Relaxed structures from a DFT study of the etch step *WF2 + *F → WF3(g) (the W is an adatom, and takes F from the terrace) on W(110) with 0.9 F per nm² on its terrace

They can include metastable forms and reference structures, such as a clean host or a free molecule. Learned potentials proposed many of the starting structures, and made any amorphous part.

A slab (F3W65), relaxed in r2SCAN+rVV10 with the first 32 atoms held:
68
Lattice="10.9511 0 0 -3.6504 10.3248 0 0 0 22.5" pbc="T T F"
W 0.913 1.291 6
W 3.65 1.291 6
W 6.388 1.291 6
W 9.126 1.291 6
W 0 3.872 6
W 2.738 3.872 6
W 5.475 3.872 6
W 8.213 3.872 6
W -0.913 6.453 6
W 1.825 6.453 6
W 4.563 6.453 6
W 7.301 6.453 6
W -1.825 9.034 6
W 0.913 9.034 6
W 3.65 9.034 6
W 6.388 9.034 6
W 0 0 8.235
W 2.738 0 8.235
W 5.476 0 8.235
W 8.213 0 8.235
W -0.913 2.581 8.235
W 1.825 2.581 8.235
W 4.563 2.581 8.235
W 7.301 2.581 8.235
W -1.825 5.162 8.235
W 0.913 5.162 8.235
W 3.65 5.162 8.235
W 6.388 5.162 8.235
W -2.738 7.744 8.235
W 0 7.744 8.235
W 2.738 7.744 8.235
W 5.475 7.744 8.235
W 3.668 9.059 10.441
W 0.908 1.29 10.48
W 3.647 1.29 10.476
W 6.382 1.295 10.48
W 9.132 1.286 10.486
W -0.026 3.846 10.456
W 2.735 3.873 10.477
W 5.463 3.882 10.472
W 8.214 3.873 10.492
W -0.914 6.457 10.492
W 1.827 6.455 10.464
W 4.558 6.457 10.486
W 7.31 6.45 10.478
W -1.817 9.026 10.487
W 0.917 9.033 10.492
W 6.398 9.028 10.479
W 5.463 0.009 12.647
W 10.943 0.017 12.644
W 1.833 2.577 12.635
W 4.546 2.587 12.633
W 7.244 2.552 12.617
W 0.934 5.174 12.604
W 6.378 5.151 12.63
W -2.727 7.724 12.643
W 5.502 7.741 12.637
W 2.762 7.779 12.644
W -0.917 10.32 12.64
W 4.561 10.314 12.614
W -0.882 2.575 12.685
W 3.675 5.149 12.743
W 9.081 5.155 12.692
W -0.018 7.76 12.746
F 9.517 3.817 14.311
W 1.837 6.46 14.565
F 3.377 5.359 15.026
F 0.286 7.538 15.034

A slab (F3W65), relaxed in r2SCAN+rVV10 with the first 32 atoms held:
68
Lattice="10.9511 0 0 -3.6504 10.3248 0 0 0 22.5" pbc="T T F"
W 0.913 1.291 6
W 3.65 1.291 6
W 6.388 1.291 6
W 9.126 1.291 6
W 0 3.872 6
W 2.738 3.872 6
W 5.475 3.872 6
W 8.213 3.872 6
W -0.913 6.453 6
W 1.825 6.453 6
W 4.563 6.453 6
W 7.301 6.453 6
W -1.825 9.034 6
W 0.913 9.034 6
W 3.65 9.034 6
W 6.388 9.034 6
W 0 0 8.235
W 2.738 0 8.235
W 5.476 0 8.235
W 8.213 0 8.235
W -0.913 2.581 8.235
W 1.825 2.581 8.235
W 4.563 2.581 8.235
W 7.301 2.581 8.235
W -1.825 5.162 8.235
W 0.913 5.162 8.235
W 3.65 5.162 8.235
W 6.388 5.162 8.235
W -2.738 7.744 8.235
W 0 7.744 8.235
W 2.738 7.744 8.235
W 5.475 7.744 8.235
W 7.318 6.478 10.441
W 0.913 1.292 10.491
W 3.624 1.265 10.455
W 6.385 1.291 10.476
W 9.115 1.302 10.471
W 0.008 3.869 10.478
W 2.737 3.875 10.492
W 5.477 3.873 10.463
W 8.208 3.876 10.485
W -0.903 6.447 10.478
W 1.833 6.443 10.486
W 4.569 6.452 10.491
W -1.82 9.03 10.486
W 0.908 9.033 10.48
W 3.647 9.033 10.476
W 6.382 9.039 10.48
W 8.198 0.005 12.632
W 4.584 2.591 12.604
W 10.027 2.569 12.631
W 0.922 5.144 12.643
W -1.798 5.159 12.636
W 6.412 5.196 12.643
W 2.732 7.739 12.638
W 8.212 7.732 12.614
W -0.007 7.76 12.644
W 5.463 7.752 12.647
W 1.832 10.32 12.634
W 7.243 10.296 12.617
W 1.78 2.575 12.69
W 7.325 2.568 12.741
W 3.632 5.179 12.744
W -0.882 10.319 12.684
F 2.216 1.237 14.309
W 5.486 3.877 14.565
F 7.027 2.777 15.023
F 3.934 4.952 15.036

A slab (F3W65), relaxed in r2SCAN+rVV10 with the first 32 atoms held:
68
Lattice="10.9511 0 0 -3.6504 10.3248 0 0 0 22.5" pbc="T T F"
W 0.913 1.291 6
W 3.65 1.291 6
W 6.388 1.291 6
W 9.126 1.291 6
W 0 3.872 6
W 2.738 3.872 6
W 5.475 3.872 6
W 8.213 3.872 6
W -0.913 6.453 6
W 1.825 6.453 6
W 4.563 6.453 6
W 7.301 6.453 6
W -1.825 9.034 6
W 0.913 9.034 6
W 3.65 9.034 6
W 6.388 9.034 6
W 0 0 8.235
W 2.738 0 8.235
W 5.476 0 8.235
W 8.213 0 8.235
W -0.913 2.581 8.235
W 1.825 2.581 8.235
W 4.563 2.581 8.235
W 7.301 2.581 8.235
W -1.825 5.162 8.235
W 0.913 5.162 8.235
W 3.65 5.162 8.235
W 6.388 5.162 8.235
W -2.738 7.744 8.235
W 0 7.744 8.235
W 2.738 7.744 8.235
W 5.475 7.744 8.235
W 3.632 1.264 10.438
W 7.312 6.486 10.443
W 0.907 1.295 10.481
W 6.38 1.294 10.476
W 9.114 1.3 10.486
W -0.004 3.871 10.479
W 2.738 3.865 10.481
W 5.477 3.87 10.457
W 8.206 3.877 10.489
W 1.834 6.449 10.492
W -0.907 6.452 10.479
W 4.564 6.454 10.509
W -1.822 9.032 10.483
W 0.926 9.02 10.479
W 3.656 9.025 10.496
W 6.391 9.039 10.476
W 0.002 0.005 12.635
W 8.216 0.059 12.61
W 4.551 2.548 12.634
W -0.912 2.591 12.644
W 1.8 2.576 12.636
W -1.806 5.173 12.639
W 0.906 5.155 12.637
W 6.403 5.187 12.636
W 0.028 7.737 12.645
W 8.196 7.745 12.618
W -0.906 10.322 12.615
W 1.845 10.314 12.63
W 3.609 5.105 12.712
W 5.501 7.741 12.703
W 2.724 7.77 12.713
W 7.312 2.58 12.75
F 4.136 7.73 14.312
W 5.464 3.891 14.561
F 7.01 2.805 15.039
F 3.898 4.983 14.98

A slab (F3W65), relaxed in r2SCAN+rVV10 with the first 32 atoms held:
68
Lattice="10.9511 0 0 -3.6504 10.3248 0 0 0 22.5" pbc="T T F"
W 0.913 1.291 6
W 3.65 1.291 6
W 6.388 1.291 6
W 9.126 1.291 6
W 0 3.872 6
W 2.738 3.872 6
W 5.475 3.872 6
W 8.213 3.872 6
W -0.913 6.453 6
W 1.825 6.453 6
W 4.563 6.453 6
W 7.301 6.453 6
W -1.825 9.034 6
W 0.913 9.034 6
W 3.65 9.034 6
W 6.388 9.034 6
W 0 0 8.235
W 2.738 0 8.235
W 5.476 0 8.235
W 8.213 0 8.235
W -0.913 2.581 8.235
W 1.825 2.581 8.235
W 4.563 2.581 8.235
W 7.301 2.581 8.235
W -1.825 5.162 8.235
W 0.913 5.162 8.235
W 3.65 5.162 8.235
W 6.388 5.162 8.235
W -2.738 7.744 8.235
W 0 7.744 8.235
W 2.738 7.744 8.235
W 5.475 7.744 8.235
W -0.018 3.846 10.442
W 3.669 9.06 10.442
W 0.919 1.282 10.477
W 3.65 1.291 10.477
W 6.382 1.299 10.477
W 9.126 1.291 10.482
W 2.728 3.874 10.482
W 5.458 3.884 10.489
W 8.203 3.875 10.477
W -0.907 6.445 10.482
W 1.825 6.453 10.475
W 4.558 6.461 10.482
W 7.301 6.453 10.477
W -1.808 9.022 10.489
W 0.922 9.032 10.482
W 6.398 9.032 10.477
W 5.47 0.029 12.636
W 8.214 0.001 12.617
W -0.913 2.581 12.617
W 1.831 2.553 12.637
W 4.562 2.585 12.638
W 7.294 2.587 12.643
W 0.878 5.114 12.636
W 6.384 5.163 12.639
W 9.097 5.159 12.637
W -2.734 7.743 12.638
W 5.504 7.748 12.636
W 2.772 7.792 12.635
W -3.643 10.32 12.643
W -0.91 10.321 12.638
W 3.632 5.176 12.777
W 0.019 7.731 12.777
W 1.822 6.448 14.625
F 3.449 5.304 14.896
F 0.201 7.601 14.896
F 1.796 6.411 16.523

A slab (F3W65), relaxed in r2SCAN+rVV10 with the first 32 atoms held:
68
Lattice="10.9511 0 0 -3.6504 10.3248 0 0 0 22.5" pbc="T T F"
W 0.913 1.291 6
W 3.65 1.291 6
W 6.388 1.291 6
W 9.126 1.291 6
W 0 3.872 6
W 2.738 3.872 6
W 5.475 3.872 6
W 8.213 3.872 6
W -0.913 6.453 6
W 1.825 6.453 6
W 4.563 6.453 6
W 7.301 6.453 6
W -1.825 9.034 6
W 0.913 9.034 6
W 3.65 9.034 6
W 6.388 9.034 6
W 0 0 8.235
W 2.738 0 8.235
W 5.476 0 8.235
W 8.213 0 8.235
W -0.913 2.581 8.235
W 1.825 2.581 8.235
W 4.563 2.581 8.235
W 7.301 2.581 8.235
W -1.825 5.162 8.235
W 0.913 5.162 8.235
W 3.65 5.162 8.235
W 6.388 5.162 8.235
W -2.738 7.744 8.235
W 0 7.744 8.235
W 2.738 7.744 8.235
W 5.475 7.744 8.235
W 0.913 1.291 10.487
W 3.659 1.278 10.473
W 6.386 1.293 10.473
W 9.119 1.304 10.476
W 2.728 3.848 10.463
W -0.015 3.874 10.476
W 5.463 3.879 10.484
W 8.197 3.883 10.48
W 1.827 6.437 10.48
W -0.915 6.454 10.473
W 4.553 6.46 10.473
W 7.29 6.462 10.484
W -1.81 9.03 10.473
W 0.931 9.021 10.484
W 3.666 9.038 10.48
W 6.408 9.052 10.463
W 0.017 0.022 12.607
W 8.197 0.047 12.62
W 4.577 2.526 12.629
W 1.81 2.558 12.608
W 7.284 2.614 12.64
W 10.025 2.591 12.638
W 0.863 5.162 12.619
W 9.09 5.167 12.64
W -2.681 7.748 12.628
W 0.015 7.743 12.646
W -0.9 10.315 12.639
W 1.831 10.311 12.646
W 3.61 5.087 12.681
W 6.327 5.206 12.696
W 2.78 7.714 12.747
W 5.534 7.807 12.68
W 4.257 6.671 14.673
F 3.414 4.915 14.905
F 5.63 8.056 14.902
F 3.659 7.097 16.415

A slab (F3W65), relaxed in r2SCAN+rVV10 with the first 32 atoms held:
68
Lattice="10.9511 0 0 -3.6504 10.3248 0 0 0 22.5" pbc="T T F"
W 0.913 1.291 6
W 3.65 1.291 6
W 6.388 1.291 6
W 9.126 1.291 6
W 0 3.872 6
W 2.738 3.872 6
W 5.475 3.872 6
W 8.213 3.872 6
W -0.913 6.453 6
W 1.825 6.453 6
W 4.563 6.453 6
W 7.301 6.453 6
W -1.825 9.034 6
W 0.913 9.034 6
W 3.65 9.034 6
W 6.388 9.034 6
W 0 0 8.235
W 2.738 0 8.235
W 5.476 0 8.235
W 8.213 0 8.235
W -0.913 2.581 8.235
W 1.825 2.581 8.235
W 4.563 2.581 8.235
W 7.301 2.581 8.235
W -1.825 5.162 8.235
W 0.913 5.162 8.235
W 3.65 5.162 8.235
W 6.388 5.162 8.235
W -2.738 7.744 8.235
W 0 7.744 8.235
W 2.738 7.744 8.235
W 5.475 7.744 8.235
W 2.714 3.836 10.429
W 0.907 1.285 10.483
W 3.658 1.28 10.479
W 6.387 1.29 10.473
W 9.124 1.302 10.476
W -0.012 3.877 10.479
W 5.471 3.874 10.482
W 8.194 3.889 10.487
W 1.826 6.44 10.478
W -0.913 6.453 10.475
W 4.578 6.463 10.475
W 7.287 6.46 10.494
W -1.815 9.033 10.479
W 0.927 9.025 10.487
W 3.662 9.03 10.485
W 6.397 9.047 10.464
W 0.016 0.021 12.625
W 2.752 0.001 12.644
W 8.206 0.03 12.621
W -0.917 2.595 12.639
W 1.826 2.58 12.611
W 4.568 2.556 12.642
W 7.286 2.596 12.635
W 3.616 5.114 12.6
W 0.893 5.172 12.646
W 9.118 5.175 12.639
W -2.706 7.764 12.62
W 0.034 7.745 12.65
W 2.781 7.742 12.734
W 5.51 7.808 12.698
W 1.834 10.318 12.652
W 6.389 5.154 12.785
W 4.11 6.23 14.735
F 5.495 7.722 14.792
F 6.007 5.403 14.874
F 2.762 5.747 15.893
